Relaxed structures from a DFT study of these cases:
- an O vacancy with added NH near the interface of amorphous SiO2 on amorphous InGaZnO4
- an O vacancy near the interface of amorphous SiO2 on amorphous InGaZnO4

They can include metastable forms and reference structures, such as a clean host or a free molecule. Learned potentials proposed many of the starting structures, and made any amorphous part.

A periodic cell (Ga20HIn20NO149Si35Zn20, charge +4), relaxed in r2SCAN:
246
Lattice="11 0 0 0 11 0 0 0 26.3236" pbc="T T T"
Si 9.378 10.088 0.124
O 7.711 10.044 0.221
O 4.663 10.208 0.192
O 6.732 1.85 0.398
Zn 8.769 2.114 0.537
Zn 0.5 5.68 0.473
O 1.615 7.357 0.516
O 9.938 0.547 0.614
O 4.616 3.668 0.599
Ga 6.238 0.121 0.689
O 1.984 2.375 0.685
O 1.924 10.264 0.743
In 5.414 5.755 0.907
O 9.595 5.935 0.927
O 6.67 7.444 1.125
O 10.066 8.999 1.124
In 0.857 0.826 1.608
In 8.686 7.509 1.77
Ga 0.967 8.63 1.831
Zn 2.933 3.657 1.922
O 9.089 3.201 2.088
O 1.077 4.694 2.155
O 6.041 10.825 2.467
O 4.252 5.496 2.617
Zn 4.531 9.505 2.62
Ga 10.68 3.639 2.829
O 2.673 8.553 2.811
O 10.962 7.459 3.038
O 5.994 2.894 3.068
O 0.587 10.245 3.148
O 0.503 2.04 3.289
Zn 7.833 2.556 3.35
O 3.511 0.059 3.372
O 8.176 8.536 3.523
Zn 3.623 7.052 3.638
O 3.389 2.973 3.688
Ga 5.372 4.495 3.72
Zn 7.467 10.304 3.679
O 6.919 5.583 3.847
Zn 0.808 5.892 3.785
In 5.047 1.278 3.933
O 8.573 0.876 4.043
Ga 2.209 10.013 4.053
O 5.09 8.284 4.203
O 10.321 4.53 4.47
Zn 6.826 7.435 4.512
In 10.614 0.669 4.651
In 9.951 8.225 4.695
O 2.362 6.196 4.912
Ga 2.554 2.223 5.101
O 6.248 10.924 5.202
In 8.278 4.915 5.322
O 1.667 0.649 5.458
O 7.234 3.059 5.454
O 4.8 4.792 5.492
O 2.548 9.141 5.639
O 10.003 9.982 5.723
O 8.591 6.941 5.759
Zn 5.061 9.425 5.859
O 4.272 1.897 5.975
In 7.858 1.105 6.118
O 0.189 7.203 6.114
Zn 10.781 3.652 6.245
Ga 3.073 4.962 6.185
O 9.955 1.863 6.333
O 1.806 3.544 6.31
Ga 1.959 7.575 6.4
Ga 5.607 3.383 6.593
O 6.191 8.067 6.847
Zn 5.403 6.346 7.034
O 9.384 4.756 7.22
O 3.249 6.483 7.313
Ga 9.885 6.641 7.335
In 2.074 10.533 7.258
O 6.62 4.864 7.359
O 6.24 1.804 7.58
Zn 9.959 9.847 7.629
O 4.271 10.136 7.579
Ga 4.586 0.964 7.72
O 3.974 3.919 7.797
O 7.929 10.659 7.794
Ga 7.426 8.782 7.986
O 9.152 8.149 8.226
O 1.685 8.633 8.162
Zn 10.337 1.688 8.312
O 2.814 1.296 8.388
Ga 2.361 3.102 8.365
O 0.308 10.984 8.386
Ga 7.894 4.114 8.516
O 0.281 6.074 8.607
O 8.534 2.323 8.768
O 0.543 3.223 8.797
Ga 7.159 0.927 9.065
In 1.945 6.97 9.371
O 4.808 7.205 9.457
O 5.181 0.66 9.643
Ga 10.709 4.66 9.635
Zn 4.801 4.308 9.667
N 4.037 6.284 9.664
O 6.817 9.03 9.72
O 6.557 3.696 9.83
O 8.907 5.075 9.826
In 4.802 9.563 9.846
Zn 0.907 9.725 9.921
O 3.115 3.332 10.218
In 3.233 1.238 10.682
O 2.914 10.155 10.694
O 7.717 0.569 10.797
O 10.314 10.341 10.848
O 1.345 8.104 11.024
In 8.377 9.543 11.072
In 7.78 2.691 11.171
O 6.398 6.447 11.239
O 0.48 5.042 11.303
Ga 8.095 5.935 11.281
O 9.826 2.571 11.36
Zn 1.866 3.732 11.642
Ga 10.575 0.951 11.715
O 9.087 7.459 11.745
O 1.322 1.658 11.784
O 4.798 8.634 12.168
In 0.243 7.018 12.399
O 6.134 2.539 12.462
O 8.204 4.487 12.483
Ga 5.381 6.841 12.642
Zn 10.224 3.974 12.686
In 2.728 9.191 12.695
O 3.733 1.167 12.761
O 4.67 5.226 13.088
O 7.557 9.573 13.124
O 9.899 0.209 13.359
Si 5.111 1.699 13.394
O 2.194 7.255 13.351
O 2.489 3.738 13.454
Zn 8.662 8.049 13.649
O 10.403 5.665 13.735
O 10.538 8.587 13.719
Ga 5.711 9.494 13.671
O 1.377 10.508 13.741
O 5.922 0.396 13.93
Zn 7.938 0.382 13.9
In 1.8 1.717 13.957
In 6.904 3.858 14.019
Si 10.844 10.106 14.148
O 10.853 2.743 14.151
Si 3.818 4.341 14.152
O 6.266 7.546 14.216
H 2.285 7.056 14.293
O 8.207 2.225 14.384
O 4.783 2.966 14.457
O 4.037 9.405 14.554
Si 9.591 2.67 15.16
Si 9.815 5.654 15.229
O 8.544 6.767 15.206
O 6.426 5.163 15.434
O 3.499 5.24 15.458
Si 6.881 6.67 15.5
O 9.165 4.207 15.56
O 10.422 10.241 15.703
O 2.341 1.914 15.88
Si 4.027 9.668 16.185
O 10.97 5.976 16.258
O 9.842 1.697 16.405
O 5.45 10.412 16.415
O 7.964 10.868 16.477
Si 9.562 0.129 16.75
O 2.72 10.461 16.65
O 6.547 7.38 16.883
O 4.102 8.305 17.021
Si 3.579 4.979 17.079
Si 2.495 0.995 17.185
O 4.373 3.604 17.186
Si 6.568 0.142 17.318
O 6.273 1.731 17.388
O 2.047 4.966 17.605
Si 0.559 5.594 17.719
Si 5.208 7.445 17.835
O 4.481 6.016 17.941
O 1.211 1.099 18.143
O 3.792 1.315 18.126
Si 4.965 2.425 18.085
O 9.971 10.78 18.252
O 0.603 7.04 18.415
O 10.556 4.571 18.472
O 6.599 10.528 18.807
Si 10.959 0.776 19.097
O 5.764 8.068 19.222
O 10.047 2.089 19.346
O 5.413 3.016 19.518
O 2.672 8.089 19.692
Si 10.326 3.614 19.769
Si 1.207 7.413 19.849
Si 5.934 9.551 19.917
O 4.417 9.938 20.337
O 3.158 4.065 20.355
O 0.455 0.1 20.459
O 0.676 3.547 20.638
O 0.235 8.466 20.585
Si 4.715 3.848 20.71
O 9.1 4.172 20.691
O 1.364 6.058 20.7
O 5.325 5.341 20.92
Si 3.41 8.828 20.941
Si 1.814 4.566 21.088
O 6.764 9.638 21.293
Si 0.713 9.802 21.377
O 4.143 7.661 21.816
O 2.275 9.613 21.784
O 4.87 3.006 22.078
Si 5.079 6.381 22.139
Si 8.8 3.967 22.266
O 7.465 3.106 22.527
O 6.542 6.943 22.512
O 2.003 4.566 22.684
O 10.875 9.942 22.727
O 6.085 0.818 22.751
Si 6.772 10.353 22.772
O 10.125 3.332 22.94
O 8.98 8.071 22.904
Si 6.069 2.406 22.976
O 8.618 5.404 23.079
O 8.345 10.63 23.082
Si 7.947 6.893 23.264
O 4.42 5.519 23.381
Si 9.488 9.546 23.398
Si 2.969 4.957 23.896
O 6.102 9.445 23.92
O 5.733 2.767 24.528
Si 10.564 3.313 24.498
O 0.73 2.211 24.724
O 2.359 6.228 24.718
O 2.978 3.599 24.816
O 7.683 6.93 24.879
O 9.781 9.588 24.986
O 10.911 4.785 25.127
O 2.846 8.984 25.061
O 2.967 0.814 25.16
O 9.128 3.034 25.257
Si 2.219 2.272 25.382
In 8.716 5.156 25.577
In 6.208 8.376 25.611
Si 2.786 7.465 25.672
Si 3.095 10.363 25.908
Si 5.909 3.153 26.081
O 4.352 7.198 26.118
O 6.85 4.494 26.265

A periodic cell (Ga20HIn20NO149Si35Zn20, charge +1, net moment 1 μB), relaxed in r2SCAN:
246
Lattice="11 0 0 0 11 0 0 0 26.3236" pbc="T T T"
Si 9.32 10.103 0.092
O 4.746 10.307 0.08
O 7.628 9.991 0.178
O 9.778 0.572 0.419
O 6.728 1.91 0.42
Zn 0.468 5.811 0.537
O 1.558 7.504 0.512
Zn 8.845 2.162 0.581
O 4.65 3.772 0.577
Ga 6.281 0.174 0.734
O 2.167 2.535 0.724
O 2.092 10.444 0.825
In 5.41 5.819 0.909
O 9.566 6.055 0.968
O 6.647 7.49 1.14
O 10.01 9.071 1.169
In 8.641 7.591 1.877
Ga 0.921 8.769 1.875
Zn 3.018 3.902 1.967
O 9.052 3.283 2.132
In 1.914 1.046 2.19
O 1.083 4.775 2.164
O 6.057 10.813 2.503
O 4.307 5.444 2.67
Zn 4.628 9.412 2.689
Ga 10.692 3.664 2.813
O 2.72 8.495 2.824
O 10.962 7.543 3.085
O 5.988 2.875 3.154
O 0.726 10.276 3.167
O 0.457 2.068 3.295
O 3.524 10.968 3.341
O 3.155 2.555 3.441
Zn 7.853 2.558 3.414
O 8.141 8.562 3.646
Zn 3.678 7.024 3.719
Ga 5.561 4.545 3.774
Zn 0.813 5.961 3.827
Zn 7.451 10.332 3.824
O 7.016 5.673 3.9
In 5.051 1.24 4.038
Ga 2.264 9.874 4.134
O 8.545 0.909 4.17
O 5.128 8.266 4.275
O 10.335 4.624 4.422
In 10.632 0.654 4.602
Zn 6.84 7.449 4.839
In 9.94 8.243 4.774
O 2.399 6.204 4.926
Ga 2.538 2.223 5.159
O 6.24 10.925 5.295
O 1.707 0.582 5.427
O 4.774 4.607 5.431
In 8.383 4.969 5.373
O 7.285 3.185 5.559
O 2.623 9.085 5.713
O 10.1 10.002 5.768
O 8.598 6.985 5.863
O 4.213 1.85 5.956
Zn 5.08 9.375 5.966
O 1.816 3.618 6.145
O 0.193 7.157 6.117
O 10.139 1.939 6.224
Zn 10.867 3.74 6.177
Ga 3.136 4.977 6.243
In 7.951 1.253 6.295
Ga 1.939 7.552 6.43
Ga 5.621 3.525 6.745
O 6.204 7.986 6.959
O 9.497 4.806 7.259
In 2.066 10.557 7.285
O 3.13 6.474 7.377
Ga 9.959 6.697 7.456
O 6.168 1.875 7.591
O 4.252 10.147 7.585
Ga 4.585 0.959 7.738
O 6.586 4.907 7.673
Zn 9.934 9.977 7.697
O 3.949 4.002 7.788
O 7.913 10.688 7.845
Ga 7.458 8.835 8.008
Zn 5.389 6.493 8.071
Zn 10.524 1.799 8.217
O 1.621 8.682 8.202
O 8.623 2.229 8.337
O 9.206 8.227 8.261
O 0.34 0.062 8.405
O 2.845 1.314 8.424
Ga 2.552 3.134 8.578
Ga 7.965 3.984 8.583
O 0.326 6.228 8.742
O 0.718 3.309 8.869
Ga 7.129 1.19 9.213
In 2.244 7.005 9.305
O 4.42 7.466 9.514
Ga 10.758 4.738 9.613
O 5.188 0.596 9.678
O 6.863 8.865 9.761
In 4.819 9.497 9.791
O 6.86 3.05 9.91
O 8.918 4.96 9.859
Zn 0.974 9.638 9.947
O 3.367 3.162 10.375
Zn 5.228 3.783 10.57
O 6.139 5.634 10.732
O 2.906 10.076 10.74
O 7.796 0.518 10.814
In 3.262 1.091 10.849
O 10.393 10.281 10.836
N 3.08 5.79 10.867
In 8.445 9.483 10.999
O 1.393 8.005 11.123
O 9.786 2.486 11.35
Ga 7.922 5.716 11.266
O 0.387 4.94 11.352
Ga 4.763 6.64 11.392
Zn 1.96 3.801 11.57
Ga 10.631 0.901 11.734
H 2.495 6.065 11.663
O 8.888 7.234 11.707
O 1.342 1.725 11.81
In 7.77 2.413 11.782
O 4.798 8.429 12.043
O 5.688 2.539 12.257
In 0.153 6.889 12.373
Zn 10.216 3.912 12.622
O 7.841 4.438 12.62
In 2.718 8.918 12.735
O 3.588 1.132 12.985
O 7.641 9.437 12.951
O 4.6 5.571 13.146
O 9.96 0.095 13.334
O 2.227 6.795 13.402
O 5.927 0.13 13.51
Si 5.093 1.527 13.461
O 2.412 4.094 13.452
Ga 5.786 9.158 13.523
Zn 8.544 7.827 13.638
O 10.437 8.426 13.637
O 10.227 5.56 13.7
O 1.392 10.233 13.7
Zn 7.917 0.148 13.852
In 6.114 4.171 13.949
Si 3.124 5.509 13.921
In 1.861 1.976 13.971
O 8.194 2.05 14.043
O 10.821 2.694 14.063
Si 10.852 9.929 14.08
O 6.61 7.673 14.408
O 4.093 9.206 14.479
O 5.171 2.494 14.722
Si 9.473 2.534 14.963
Si 9.766 5.455 15.243
O 9.086 4.016 15.518
O 3.385 5.571 15.511
O 8.66 6.658 15.463
O 6.409 5.248 15.601
O 10.371 10.046 15.641
Si 6.996 6.707 15.665
O 2.113 1.999 15.942
Si 4.068 9.678 16.055
O 9.766 1.552 16.205
O 0.053 5.659 16.166
O 5.409 10.574 16.211
O 7.911 10.782 16.401
O 2.754 10.506 16.461
Si 9.523 0.009 16.624
Si 3.58 5.07 17.041
Si 2.472 0.983 17.116
O 4.409 3.706 17.069
O 6.64 7.396 17.072
O 4.224 8.451 17.079
Si 6.519 0.164 17.21
O 6.316 1.758 17.388
O 2.091 4.894 17.674
Si 0.587 5.486 17.672
Si 5.238 7.486 17.889
O 3.792 1.381 17.989
Si 4.968 2.494 17.951
O 4.435 6.095 17.967
O 1.262 0.906 18.182
O 9.923 10.742 18.152
O 0.582 6.984 18.291
O 10.573 4.536 18.505
O 6.473 10.481 18.676
Si 10.92 0.69 19.029
O 10.077 2.05 19.271
O 5.707 8.061 19.336
O 5.355 3.054 19.427
O 2.608 8.107 19.602
Si 1.168 7.372 19.732
Si 10.332 3.556 19.769
Si 5.864 9.596 19.885
O 4.341 9.976 20.312
O 0.278 0.012 20.437
O 3.116 3.967 20.424
O 0.174 8.379 20.513
O 1.365 6.011 20.569
O 0.648 3.502 20.692
Si 4.698 3.831 20.669
O 9.097 4.089 20.696
O 5.241 5.352 20.852
Si 3.338 8.835 20.862
Si 1.781 4.552 21.092
O 6.727 9.78 21.23
Si 0.613 9.718 21.33
O 4.061 7.672 21.746
O 2.185 9.589 21.709
O 4.957 3.011 22.036
Si 5.018 6.405 22.06
Si 8.819 3.956 22.285
O 6.492 6.948 22.396
O 7.535 3.027 22.553
O 1.938 4.7 22.688
O 10.827 9.826 22.716
O 8.903 8.037 22.841
Si 6.748 10.362 22.763
O 6.064 0.825 22.863
Si 6.101 2.422 23.004
O 10.163 3.414 22.997
O 8.546 5.404 23.028
O 8.327 10.604 23.086
Si 7.856 6.879 23.215
O 4.384 5.573 23.33
Si 9.432 9.476 23.403
O 6.081 9.358 23.821
Si 2.933 5.066 23.891
O 5.765 2.87 24.53
Si 10.578 3.439 24.566
O 2.365 6.354 24.716
O 0.749 2.357 24.818
O 2.984 3.709 24.794
O 7.571 6.927 24.824
O 9.69 9.427 24.99
O 2.996 0.932 25.142
O 2.831 9.102 25.078
O 10.912 4.934 25.153
O 9.14 3.177 25.314
Si 2.256 2.384 25.429
In 8.71 5.271 25.619
In 6.191 8.466 25.627
Si 2.757 7.586 25.698
Si 3.149 10.484 25.906
Si 5.949 3.221 26.095
O 4.311 7.295 26.176
O 6.882 4.56 26.307

A periodic cell (Ga20HIn20NO149Si35Zn20), relaxed in r2SCAN:
246
Lattice="11 0 0 0 11 0 0 0 26.3236" pbc="T T T"
Si 9.324 10.087 0.103
O 4.753 10.303 0.058
O 7.632 9.985 0.168
O 9.777 0.559 0.43
O 6.736 1.909 0.41
O 1.557 7.489 0.512
Zn 8.854 2.156 0.625
O 4.646 3.765 0.566
Zn 0.466 5.793 0.578
Ga 6.287 0.173 0.71
O 2.156 2.523 0.713
O 2.097 10.445 0.795
In 5.422 5.814 0.918
O 9.563 6.035 0.993
O 6.68 7.47 1.148
O 10.009 9.046 1.171
In 8.665 7.572 1.936
Ga 0.917 8.741 1.897
Zn 3.01 3.907 1.954
In 1.883 1.026 2.177
O 9.063 3.256 2.185
O 1.078 4.762 2.196
O 6.057 10.819 2.472
O 4.316 5.444 2.663
Zn 4.604 9.42 2.659
O 2.686 8.487 2.826
Ga 10.698 3.652 2.875
O 6.023 2.905 3.132
O 10.944 7.5 3.091
O 0.722 10.282 3.125
O 0.476 2.062 3.347
O 3.504 10.959 3.298
O 3.158 2.56 3.396
Zn 7.874 2.542 3.494
Zn 3.666 7.028 3.723
O 8.191 8.6 3.684
Ga 5.588 4.569 3.766
Zn 7.412 10.338 3.842
In 5.028 1.266 3.945
O 7.051 5.691 3.894
Zn 0.806 5.939 3.908
Ga 2.239 9.883 4.144
O 8.575 0.863 4.22
O 5.136 8.267 4.195
O 10.358 4.576 4.503
In 10.648 0.642 4.659
Zn 6.85 7.47 4.832
In 9.993 8.222 4.816
O 2.425 6.182 4.928
Ga 2.539 2.255 5.118
O 6.156 10.966 5.231
O 1.767 0.592 5.367
O 4.796 4.654 5.422
In 8.405 5.002 5.399
O 7.311 3.2 5.541
O 2.654 9.05 5.7
O 10.657 9.872 5.786
O 4.257 1.964 5.854
O 8.625 7.017 5.87
Zn 5.043 9.396 5.884
O 0.24 7.042 6.14
O 1.846 3.614 6.188
Ga 3.163 4.99 6.25
In 7.924 1.28 6.34
O 10.111 1.889 6.312
Zn 10.863 3.69 6.342
Ga 1.956 7.553 6.521
Ga 5.636 3.549 6.702
O 6.22 8.004 6.816
In 1.974 10.514 7.232
O 9.451 4.824 7.304
O 3.19 6.454 7.388
O 8.169 10.485 7.356
Ga 10.038 6.661 7.529
O 4.259 10.214 7.491
Ga 4.491 1.039 7.569
O 6.134 1.878 7.566
O 6.579 4.964 7.609
Zn 10.021 9.875 7.639
O 3.979 3.939 7.84
Ga 7.527 8.811 7.837
Zn 5.418 6.607 8.002
O 2.739 1.3 8.14
O 1.657 8.621 8.226
Zn 10.351 1.694 8.341
O 9.231 8.154 8.299
O 8.472 2.276 8.435
O 0.317 0.017 8.469
Ga 2.413 3.066 8.453
Ga 7.934 4.098 8.615
O 0.567 3.286 8.692
O 0.392 6.193 8.808
O 4.464 7.703 9.347
Ga 6.803 1.532 9.373
In 2.359 6.93 9.426
O 6.862 9.156 9.531
O 5.034 0.774 9.629
In 4.795 9.688 9.585
Ga 10.806 4.684 9.661
O 6.594 3.352 9.922
Zn 4.828 4.269 9.948
O 8.977 4.876 9.95
Zn 0.96 9.618 9.959
O 3.119 3.053 10.224
O 6.435 6.178 10.471
O 2.893 10.149 10.649
N 3.513 5.662 10.702
O 7.687 0.696 10.771
O 10.331 10.254 10.842
In 3.211 1.159 10.921
In 8.354 9.63 10.866
Ga 4.891 6.884 11.092
O 1.483 8.053 11.238
O 0.549 4.95 11.335
Ga 7.986 5.787 11.294
O 9.818 2.465 11.411
Zn 2.432 4.301 11.556
O 9.034 7.246 11.711
Ga 10.598 0.835 11.788
In 7.778 2.607 11.777
O 1.315 1.47 11.931
O 4.791 8.524 12.031
In 0.101 6.905 12.292
O 5.772 2.36 12.365
H 2.704 6.519 12.368
Zn 10.634 3.788 12.625
O 7.731 4.538 12.632
In 2.788 9.211 12.657
O 7.626 9.408 12.808
O 3.658 0.905 13.009
O 4.695 5.367 13.299
O 2.39 6.586 13.303
O 9.932 0.009 13.388
Si 5.142 1.399 13.534
O 2.455 3.932 13.491
Ga 5.801 9.105 13.533
Zn 8.576 7.874 13.586
O 5.983 0.013 13.709
Zn 7.939 0.15 13.74
O 10.348 5.475 13.664
O 10.501 8.367 13.731
O 1.393 10.248 13.825
In 1.896 1.812 13.967
O 8.211 2.06 14.031
In 6.136 4.022 14.013
Si 3.257 5.277 14.001
O 10.871 2.589 14.126
Si 10.855 9.883 14.163
O 6.678 7.683 14.419
O 4.073 9.162 14.496
O 5.103 2.372 14.798
Si 9.486 2.503 14.968
Si 9.825 5.42 15.188
O 8.711 6.615 15.398
O 9.137 3.995 15.508
O 6.461 5.199 15.616
O 3.288 5.529 15.587
Si 7.051 6.655 15.642
O 10.366 10.018 15.716
O 2.135 1.894 15.946
Si 4.053 9.599 16.079
O 9.716 1.526 16.235
O 0.086 5.63 16.16
O 5.37 10.508 16.3
O 2.739 10.402 16.543
O 7.891 10.727 16.46
Si 9.492 10.986 16.668
Si 2.47 0.905 17.142
O 4.362 3.653 17.097
Si 3.56 5.032 17.107
O 6.686 7.339 17.061
O 4.234 8.334 17.055
Si 6.505 0.123 17.244
O 6.299 1.721 17.408
Si 0.569 5.472 17.679
O 2.078 4.892 17.772
Si 5.283 7.419 17.875
O 3.779 1.321 18.027
Si 4.944 2.441 17.965
O 4.478 6.027 18.005
O 1.251 0.873 18.204
O 9.9 10.731 18.2
O 0.537 6.973 18.295
O 10.546 4.527 18.509
O 6.485 10.475 18.729
Si 10.912 0.676 19.053
O 10.076 2.041 19.295
O 5.732 8.025 19.321
O 5.333 3.015 19.439
O 2.586 8.082 19.592
Si 1.137 7.366 19.728
Si 10.326 3.55 19.777
Si 5.87 9.552 19.895
O 4.342 9.924 20.312
O 3.12 4 20.445
O 0.28 0.017 20.472
O 0.154 8.387 20.505
O 1.326 6.018 20.588
O 0.649 3.503 20.695
Si 4.698 3.808 20.678
O 9.094 4.079 20.709
O 5.29 5.31 20.869
Si 3.329 8.791 20.852
Si 1.77 4.563 21.101
Si 0.613 9.707 21.339
O 6.718 9.727 21.252
O 4.051 7.618 21.724
O 2.186 9.551 21.708
O 4.938 2.974 22.041
Si 5.028 6.373 22.061
Si 8.809 3.941 22.294
O 6.487 6.942 22.413
O 7.522 3.013 22.552
O 1.923 4.706 22.697
O 10.837 9.802 22.732
O 8.909 8.019 22.848
Si 6.751 10.334 22.773
O 6.069 0.799 22.865
Si 6.092 2.398 23.006
O 10.148 3.399 23.015
O 8.537 5.389 23.033
O 8.333 10.583 23.083
Si 7.856 6.866 23.225
O 4.387 5.543 23.327
Si 9.437 9.459 23.412
O 6.09 9.34 23.84
Si 2.933 5.053 23.894
O 5.757 2.851 24.528
Si 10.573 3.428 24.583
O 2.382 6.343 24.724
O 0.746 2.341 24.808
O 2.981 3.692 24.785
O 7.58 6.915 24.833
O 9.695 9.417 24.997
O 3.002 0.924 25.117
O 2.84 9.085 25.069
O 10.916 4.922 25.169
O 9.144 3.164 25.345
Si 2.252 2.368 25.421
In 8.716 5.265 25.641
In 6.208 8.453 25.649
Si 2.762 7.577 25.707
Si 3.155 10.476 25.888
Si 5.947 3.214 26.091
O 4.317 7.293 26.193
O 6.877 4.555 26.293

A periodic cell (Ga20HIn20NO149Si35Zn20, charge +2), relaxed in r2SCAN:
246
Lattice="11 0 0 0 11 0 0 0 26.3236" pbc="T T T"
Si 9.35 10.075 0.113
O 7.68 10.048 0.171
O 4.652 10.238 0.163
O 6.711 1.861 0.391
Zn 0.472 5.704 0.509
O 1.579 7.381 0.51
O 9.901 0.543 0.589
Zn 8.744 2.118 0.562
O 4.58 3.674 0.591
Ga 6.221 0.131 0.69
O 1.952 2.388 0.684
O 1.909 10.295 0.733
In 5.382 5.768 0.926
O 9.571 5.97 0.96
O 6.669 7.438 1.118
O 10.018 8.995 1.128
In 0.819 0.835 1.605
Zn 2.902 3.671 1.945
In 8.657 7.509 1.873
Ga 0.939 8.637 1.863
O 9.051 3.261 2.07
O 1.058 4.721 2.168
O 6.053 10.845 2.462
O 4.253 5.503 2.636
Zn 4.562 9.499 2.667
Ga 10.644 3.677 2.836
O 2.648 8.553 2.803
O 6 2.945 3.064
O 10.916 7.468 3.055
O 0.568 10.258 3.124
O 0.419 2.053 3.246
O 3.548 0.016 3.399
Zn 7.832 2.609 3.38
O 3.332 2.86 3.63
O 8.147 8.576 3.586
Ga 5.438 4.561 3.738
Zn 3.61 7.07 3.671
Zn 7.47 10.359 3.71
In 5.017 1.335 3.932
O 6.951 5.67 3.87
Zn 0.779 5.914 3.851
Ga 2.187 10.032 4.043
O 8.575 0.936 4.062
O 5.08 8.305 4.205
O 10.302 4.557 4.479
In 10.611 0.725 4.687
Zn 6.816 7.484 4.722
In 9.947 8.262 4.735
O 2.362 6.213 4.912
O 6.254 0 5.193
Ga 2.57 2.268 5.151
O 1.658 0.692 5.437
O 4.753 4.7 5.44
In 8.268 4.99 5.389
O 7.225 3.146 5.486
O 2.412 9.151 5.621
O 10.041 10.021 5.738
O 8.601 7.006 5.812
Zn 5.056 9.474 5.819
O 4.273 1.935 5.979
In 7.838 1.207 6.14
O 0.182 7.171 6.099
Ga 3.107 5.026 6.209
O 9.941 1.933 6.349
O 1.821 3.597 6.307
Zn 10.803 3.71 6.287
Ga 1.92 7.604 6.449
Ga 5.58 3.48 6.651
O 6.238 8.099 6.776
O 9.405 4.821 7.244
O 3.179 6.524 7.342
In 2.068 10.56 7.251
O 6.589 5.002 7.381
Ga 9.946 6.687 7.409
O 4.223 10.177 7.426
O 6.213 1.876 7.623
Zn 5.323 6.566 7.622
Ga 4.599 0.954 7.691
Zn 9.998 9.93 7.655
O 7.956 10.726 7.741
O 3.975 4.008 7.831
Ga 7.472 8.84 7.899
O 9.199 8.225 8.225
O 1.668 8.657 8.195
Zn 10.307 1.764 8.346
O 0.328 0.083 8.373
O 2.849 1.327 8.373
Ga 2.389 3.128 8.388
Ga 7.855 4.208 8.54
O 0.369 6.161 8.653
O 8.476 2.397 8.778
O 0.558 3.287 8.76
Ga 7.131 0.874 9.077
In 2.166 6.958 9.396
O 4.74 7.337 9.357
O 5.212 0.53 9.603
Ga 10.757 4.734 9.629
O 6.899 9.091 9.625
Zn 4.728 4.436 9.752
O 8.945 5.138 9.8
O 6.544 3.906 9.905
Zn 0.963 9.666 9.904
In 4.856 9.412 9.979
O 3.13 3.28 10.23
N 4.033 6.301 10.219
In 3.265 1.191 10.655
O 2.918 10.143 10.665
O 7.794 0.582 10.776
O 10.361 10.311 10.773
In 8.46 9.45 10.973
In 7.797 2.713 11.097
O 1.406 8.079 11.052
O 9.852 2.549 11.307
O 0.498 5.006 11.315
Ga 8.143 5.943 11.291
Ga 10.588 0.92 11.647
Zn 1.862 3.68 11.63
O 6.644 6.811 11.566
O 9.219 7.429 11.691
O 1.333 1.62 11.759
Ga 4.916 6.633 11.916
O 4.735 8.604 12.122
O 6.157 2.485 12.417
O 8.232 4.449 12.422
In 0.253 6.998 12.4
O 3.736 1.165 12.742
Zn 10.245 3.929 12.662
In 2.709 9.154 12.684
O 7.55 9.614 12.876
O 4.703 5.174 13.038
O 9.9 0.191 13.285
Si 5.138 1.651 13.369
O 2.201 7.204 13.371
Zn 7.892 0.441 13.543
O 2.485 3.703 13.45
Zn 8.535 8.029 13.586
Ga 5.771 9.338 13.622
O 10.411 5.607 13.717
O 10.46 8.556 13.707
O 1.352 10.457 13.72
O 5.916 0.325 13.884
In 1.799 1.664 13.918
In 6.875 3.929 13.934
O 10.845 2.675 14.137
Si 3.835 4.306 14.104
Si 10.801 10.072 14.099
O 8.173 2.217 14.303
H 2.311 6.997 14.308
O 4.822 2.949 14.419
O 6.638 7.876 14.485
O 4.063 9.347 14.53
Si 9.549 2.616 15.11
Si 9.872 5.583 15.227
O 6.466 5.287 15.325
O 3.528 5.183 15.437
O 8.7 6.735 15.354
O 9.174 4.151 15.547
Si 7.037 6.745 15.586
O 10.415 10.237 15.66
O 2.407 1.816 15.832
Si 4.074 9.61 16.149
O 0.111 5.793 16.201
O 9.771 1.66 16.381
O 5.428 10.449 16.415
O 7.961 10.766 16.554
Si 9.544 0.085 16.72
O 2.756 10.365 16.678
O 4.235 8.249 16.986
Si 2.54 0.92 17.149
Si 3.634 4.921 17.051
O 6.679 7.226 17.076
O 4.467 3.566 17.152
Si 6.57 0.092 17.335
O 6.332 1.69 17.453
O 2.118 4.85 17.628
Si 0.632 5.487 17.689
Si 5.268 7.369 17.869
O 4.477 5.968 17.958
O 1.249 1.074 18.103
O 3.814 1.288 18.108
Si 4.999 2.384 18.08
O 10.019 10.735 18.211
O 0.648 6.958 18.351
O 10.606 4.512 18.481
O 6.545 10.464 18.825
Si 10.999 0.73 19.045
O 10.083 2.034 19.334
O 5.711 8.008 19.3
O 5.39 2.984 19.531
O 2.654 8.052 19.676
Si 10.342 3.558 19.767
Si 1.191 7.368 19.796
Si 5.891 9.508 19.943
O 0.496 0.053 20.412
O 3.138 4.05 20.38
O 4.378 9.904 20.384
O 0.201 8.424 20.513
O 0.665 3.506 20.681
Si 4.695 3.818 20.716
O 9.093 4.103 20.669
O 1.324 6.029 20.68
O 5.319 5.304 20.935
Si 3.373 8.773 20.943
Si 1.791 4.552 21.1
O 6.734 9.628 21.312
Si 0.678 9.747 21.331
O 4.09 7.603 21.822
O 2.22 9.525 21.792
O 4.844 2.977 22.087
Si 5.058 6.35 22.144
Si 8.777 3.947 22.248
O 7.444 3.082 22.516
O 6.51 6.94 22.505
O 1.977 4.595 22.695
O 10.814 9.916 22.662
O 6.055 0.803 22.786
Si 6.735 10.335 22.789
O 8.946 8.057 22.899
Si 6.047 2.395 22.988
O 10.095 3.332 22.955
O 8.589 5.398 23.015
O 8.307 10.614 23.11
Si 7.919 6.87 23.25
O 4.411 5.495 23.395
Si 9.457 9.529 23.393
Si 2.948 4.968 23.909
O 6.06 9.412 23.919
O 5.717 2.785 24.531
Si 10.528 3.336 24.514
O 0.697 2.235 24.729
O 2.35 6.249 24.72
O 2.946 3.609 24.817
O 7.659 6.9 24.863
O 9.785 9.576 24.974
O 2.939 0.833 25.144
O 10.873 4.81 25.142
O 2.828 9.002 25.061
O 9.096 3.053 25.277
Si 2.187 2.284 25.389
In 8.688 5.169 25.636
In 6.205 8.378 25.627
Si 2.763 7.487 25.683
Si 3.079 10.385 25.907
Si 5.881 3.163 26.09
O 4.328 7.215 26.131
O 6.815 4.507 26.279
